Relaxed surfaces of FeAlB (Cmcm)

Miller indices refer to the conventional cell with roughly a = 2.9 Å, b = 14.3 Å, c = 2.9 Å. A slab's termination, or an adsorbate's site, needn't be the most stable one. Unless it was free, the lattice is the bulk crystal's, which may come from another functional.

A (010) slab (4 Al, 4 B and 4 Fe atoms, net moment 7.3 μB), relaxed in r2SCAN with the first 4 atoms held:
12
Lattice="2.8567 0 0 0 2.9518 0 0 0 26.6586" pbc="T T F"
Fe 1.428 0.738 10.946
Al 0 2.214 12.441
Al 1.428 0.738 14.218
Fe 0 2.214 15.712
Al 0 0.738 7.013
Fe 1.428 2.214 8.622
B 0 0.738 9.29
B 0 2.214 10.217
B 1.428 0.738 16.442
B 1.428 2.214 17.369
Fe 0 0.738 18.036
Al 1.428 2.214 19.645

A (170) slab (14 Al, 14 B and 14 Fe atoms, net moment 22.6 μB), relaxed in r2SCAN:
42
Lattice="2.9518 0 0 0 12.2904 0 0 0 25.1547" pbc="T T F"
Al 2.214 11.02 7.022
B 2.214 2.215 7.371
B 0.738 2.897 7.58
Fe 0.738 0.771 7.658
Fe 2.214 4.303 7.864
Al 0.738 6.363 7.869
Al 2.214 8.603 8.524
B 2.214 12.173 8.939
Fe 0.738 10.613 9.22
Fe 2.214 1.938 9.553
B 0.738 0.405 9.7
Al 0.738 3.967 9.723
Al 2.214 6.171 10.27
B 2.214 9.76 10.53
Fe 0.738 8.2 10.793
Fe 2.214 11.853 11.111
B 0.738 10.273 11.309
Al 0.738 1.627 11.492
Al 2.214 3.792 11.993
B 2.214 7.386 12.194
Fe 0.738 5.816 12.432
Fe 2.214 9.469 12.722
B 0.738 7.899 12.96
Al 0.738 11.493 13.161
Al 2.214 1.368 13.663
B 2.214 5.012 13.845
Fe 0.738 3.432 14.043
Fe 2.214 7.085 14.362
B 0.738 5.525 14.624
Al 0.738 9.114 14.884
Al 2.214 11.318 15.431
B 2.214 2.59 15.454
Fe 0.738 1.057 15.601
Fe 2.214 4.672 15.935
B 0.738 3.112 16.216
Al 0.738 6.682 16.63
Al 2.214 8.922 17.286
Fe 0.738 10.982 17.291
Fe 2.214 2.224 17.496
B 2.214 0.097 17.574
B 0.738 0.78 17.783
Al 0.738 4.265 18.133
